Relaxed structures: P3121 GaAsO4(01-12) on P3121 GaPO4(10-12)

1 cell of GaAsO4(01-12) on 1 of GaPO4(10-12), with [2-1-10] along [1-210]; the film is strained by −1.7% and −2.8% in the plane and +1.9% along its normal. The learned potential PET-MAD placed the film on the substrate, for up to three pairs of terminations. DFT then relaxed up to 6 Å on each side of the interface, with the rest of the substrate held and the rest of the film rigid, and the same atoms of each slab alone.

The interface (18 As, 36 Ga, 144 O and 18 P atoms), relaxed in r2SCAN+rVV10:
216
Lattice="4.8423 0 0 0 13.858 0 0 0 56" pbc="T T F"
O 4.545 3.395 7.47
O 3.987 0.604 8.597
O 1.042 12.638 8.581
P 3.883 3.861 8.686
O 4.039 5.474 8.794
O 2.362 3.64 8.87
O 3.94 10.271 9.135
P 0.245 13.81 9.286
Ga 0.553 11.266 9.631
O 1.285 0.82 10.015
Ga 1.339 2.66 9.974
O 4.514 3.381 10.047
Ga 3.363 6.279 10.173
O 3.338 8.084 10.162
P 3.199 9.589 10.287
O 1.724 10.024 10.307
O 4.498 12.77 10.51
O 1.719 5.833 10.814
O 3.863 10.054 11.613
O 1.839 2.99 11.746
O 4.416 5.927 12.04
Ga 3.556 13.248 12.029
O 3.6 1.192 12.118
P 1.1 6.368 12.093
O 1.146 7.889 12.095
O 1.867 12.585 12.296
P 2.663 2.225 12.76
Ga 0.152 9.248 12.808
O 1.787 5.778 13.325
O 4.468 12.459 13.424
O 3.561 3.264 13.482
Ga 3.517 5.095 13.501
O 1.246 10.503 13.493
P 1.093 12.027 13.506
O 1.773 1.484 13.782
O 4.077 8.337 14.079
O 1.656 12.543 14.833
O 4.194 5.538 15.13
Ga 1.096 1.927 15.411
O 1.139 3.758 15.429
P 3.514 8.853 15.406
O 3.668 10.377 15.418
O 2.047 8.421 15.487
O 4.245 1.305 15.637
P 0.236 4.78 16.125
Ga 2.65 11.709 16.125
O 4.245 8.256 16.613
P 3.514 0.708 16.844
O 2.047 1.139 16.763
O 1.139 5.802 16.82
Ga 1.096 7.633 16.839
O 3.668 13.041 16.831
O 4.194 4.022 17.12
O 1.656 10.875 17.417
O 4.077 1.223 18.171
O 1.773 8.076 18.468
Ga 3.517 4.465 18.749
P 1.093 11.391 18.744
O 3.561 6.296 18.768
O 4.468 10.96 18.826
O 1.246 12.915 18.757
O 1.823 3.843 18.976
Ga 0.229 0.389 19.463
P 2.657 7.318 19.463
O 1.823 10.794 19.951
O 4.468 3.677 20.101
O 1.246 1.721 20.17
P 1.093 3.246 20.182
O 3.561 8.34 20.159
Ga 3.517 10.171 20.178
O 1.773 6.56 20.458
O 4.077 13.413 20.756
O 1.656 3.761 21.509
O 4.194 10.614 21.807
P 3.514 0.071 22.083
O 3.668 1.595 22.095
Ga 1.096 7.004 22.087
O 1.139 8.834 22.106
O 2.042 13.514 22.18
O 4.243 6.398 22.257
Ga 2.655 2.935 22.787
P 0.249 9.872 22.807
O 4.26 13.326 23.283
O 3.717 4.254 23.432
O 2.069 6.204 23.424
P 3.546 5.776 23.478
O 1.185 10.893 23.458
Ga 1.109 12.711 23.54
O 4.216 9.156 23.852
O 1.587 2.278 24.124
O 4.157 6.282 24.782
O 1.847 13.089 25.137
P 1.183 2.804 25.508
Ga 3.609 9.633 25.508
O 1.535 4.292 25.636
O 3.748 11.439 25.6
O 4.506 2.667 25.704
O 1.857 9.412 25.947
Ga 0.43 5.677 26.085
P 2.926 12.626 26.116
O 3.967 13.733 26.288
O 1.599 7.001 26.493
O 1.863 1.975 26.607
O 4.498 8.614 26.738
Ga 3.629 1.563 26.843
P 1.176 8.418 26.897
O 2.211 12.319 27.439
O 4.233 5.433 27.573
O 1.5 8.635 28.365
O 3.93 1.413 28.612
O 1.26 2.914 29.241
As 4.477 5.712 29.215
Ga 2.147 12.666 29.225
O 3.799 10.011 29.263
As 0.334 1.595 29.716
O 1.26 5.727 29.687
Ga 2.749 8.573 29.669
O 3.871 7.15 29.796
O 1.391 0.312 29.879
O 3.786 4.385 29.982
O 1.291 11.217 29.953
O 3.806 12.628 29.999
Ga 2.017 4.167 30.322
As 4.499 11.117 30.307
O 4.352 1.829 31.158
O 1.875 8.727 31.272
O 4.241 10.614 31.892
O 1.86 3.591 32.048
O 3.891 5.232 32.74
O 1.6 12.279 32.729
Ga 4.654 1.38 32.894
As 2.202 8.314 32.868
O 1.508 6.811 33.207
O 3.838 8.154 33.231
O 1.558 1.124 33.34
As 2.924 3.973 33.301
Ga 0.527 10.903 33.298
O 3.873 13.633 33.352
Ga 4.625 6.569 33.735
As 2.237 13.481 33.711
O 3.936 2.748 33.866
O 1.575 9.51 33.875
O 1.912 4.349 34.592
O 4.318 11.211 34.754
O 1.898 13.063 35.308
O 4.333 6.08 35.475
O 4.001 0.906 36.19
O 1.524 7.669 36.202
Ga 2.201 3.869 36.345
As 4.637 10.799 36.363
O 3.929 9.311 36.697
O 1.423 2.26 36.778
As 0.504 6.453 36.776
O 1.424 10.641 36.767
Ga 2.946 13.379 36.773
O 3.926 3.588 36.851
As 4.637 2.102 37.184
Ga 2.205 9.035 37.204
O 1.515 5.229 37.35
O 3.996 11.991 37.359
O 4.333 6.831 38.076
O 1.897 13.692 38.238
O 4.319 1.686 38.792
O 1.912 8.561 38.96
O 1.58 3.387 39.674
O 3.946 10.15 39.687
Ga 4.622 6.35 39.83
As 2.216 13.28 39.847
O 1.508 11.792 40.181
Ga 0.525 2.002 40.257
O 3.845 4.742 40.262
O 1.504 6.069 40.336
As 2.925 8.934 40.26
O 3.845 13.122 40.252
As 2.216 4.583 40.668
Ga 4.626 11.516 40.688
O 1.575 0.615 40.843
O 3.936 7.71 40.834
O 1.912 9.312 41.56
O 4.318 2.315 41.722
O 1.898 4.168 42.276
O 4.333 11.042 42.444
O 4.001 5.868 43.158
O 1.524 12.632 43.171
As 4.637 1.903 43.331
Ga 2.201 8.831 43.314
O 1.398 7.181 43.515
O 3.862 0.443 43.578
Ga 2.897 4.572 43.729
As 0.49 11.428 43.736
O 1.387 1.743 43.837
O 3.956 8.587 43.761
As 4.665 7.106 44.095
Ga 2.204 0.072 44.279
O 1.485 10.191 44.26
O 4.019 3.149 44.385
O 4.302 11.797 45.013
O 1.882 5.02 45.156
O 4.473 6.709 45.745
O 1.957 8.32 45.906
O 1.861 13.411 45.975
O 3.945 1.015 46.309
Ga 4.432 2.686 46.385
As 2.057 4.439 46.741
O 1.333 2.927 46.775
Ga 4.578 11.353 46.789
Ga 0.928 7.173 46.977
O 3.668 4.154 47.129
O 1.486 10.941 47.136
As 2.187 9.423 47.207
As 2.856 0.064 47.303
O 3.838 9.706 47.315
O 1.44 5.596 47.77
O 3.858 12.643 47.791
O 1.425 8.379 48.338
O 2.102 0.804 48.513

The strained slab of P3121 GaAsO4(01-12) alone (18 As, 18 Ga and 72 O atoms), relaxed in r2SCAN+rVV10:
108
Lattice="4.8423 0 0 0 13.858 0 0 0 33.6" pbc="T T F"
O 3.665 7.16 6.926
O 3.868 0.624 6.993
O 0.975 2.706 7.357
O 4.294 9.989 7.392
O 1.108 5.551 7.667
O 1.577 11.668 7.66
Ga 2.649 13.236 7.895
As 0.151 1.39 8.017
As 4.356 5.996 7.961
O 3.584 4.495 8.053
Ga 3.677 8.501 8.3
Ga 1.836 4.023 8.376
As 0.14 11.164 8.401
O 1.386 0.411 8.643
O 4.021 12.49 8.786
O 4.439 7.077 9.294
O 4.123 1.833 9.391
O 2.266 8.817 9.445
O 0.041 10.3 9.857
O 1.816 3.584 10.178
O 3.908 5.173 10.936
O 1.614 12.296 10.905
Ga 4.647 1.379 11.09
As 2.283 8.324 11.081
O 1.549 6.824 11.335
As 2.893 3.943 11.449
Ga 0.57 10.903 11.502
O 1.546 1.147 11.554
O 3.873 13.63 11.555
O 3.845 8.207 11.692
Ga 4.654 6.561 11.869
As 2.235 13.504 11.897
O 3.93 2.735 12.033
O 1.568 9.497 12.042
O 1.905 4.337 12.759
O 4.312 11.198 12.921
O 1.891 13.05 13.475
O 4.327 6.067 13.643
O 3.994 0.893 14.357
O 1.518 7.657 14.369
Ga 2.194 3.856 14.512
As 4.63 10.786 14.53
O 1.417 2.248 14.945
As 0.497 6.44 14.943
O 3.923 9.298 14.864
O 1.418 10.629 14.935
Ga 2.939 13.366 14.94
O 3.919 3.576 15.018
As 4.63 2.09 15.351
Ga 2.198 9.022 15.371
O 1.508 5.216 15.517
O 3.989 11.979 15.526
O 4.327 6.818 16.243
O 1.89 13.68 16.405
O 4.312 1.674 16.959
O 1.905 8.548 17.127
O 1.573 3.374 17.841
O 3.939 10.138 17.854
Ga 4.615 6.337 17.997
As 2.209 13.268 18.014
O 1.501 11.78 18.348
Ga 0.518 1.99 18.424
O 3.838 4.729 18.429
As 2.919 8.921 18.427
O 3.839 13.11 18.419
O 1.498 6.057 18.503
As 2.209 4.571 18.835
Ga 4.619 11.504 18.855
O 1.568 0.602 19.01
O 3.93 7.697 19.001
O 1.905 9.299 19.727
O 4.312 2.303 19.889
O 1.891 4.155 20.444
O 4.327 11.03 20.611
O 3.994 5.856 21.325
O 1.518 12.619 21.338
As 4.63 1.891 21.498
Ga 2.194 8.819 21.481
O 3.856 0.431 21.746
O 1.392 7.168 21.682
Ga 2.89 4.559 21.896
O 3.949 8.574 21.928
As 0.483 11.415 21.903
O 1.38 1.73 22.005
As 4.659 7.094 22.262
Ga 2.198 0.06 22.446
O 1.479 10.178 22.427
O 4.013 3.136 22.552
O 4.295 11.785 23.18
O 1.875 5.007 23.323
O 4.467 6.697 23.913
O 1.95 8.307 24.073
O 1.854 13.398 24.142
O 3.938 1.002 24.476
Ga 4.425 2.674 24.552
O 1.326 2.915 24.942
As 2.05 4.426 24.908
Ga 4.571 11.34 24.956
Ga 0.922 7.161 25.145
O 3.661 4.141 25.296
O 1.479 10.929 25.303
As 2.18 9.41 25.374
As 2.85 0.051 25.47
O 3.831 9.694 25.482
O 1.433 5.583 25.938
O 3.852 12.63 25.958
O 1.419 8.366 26.505
O 2.096 0.792 26.68
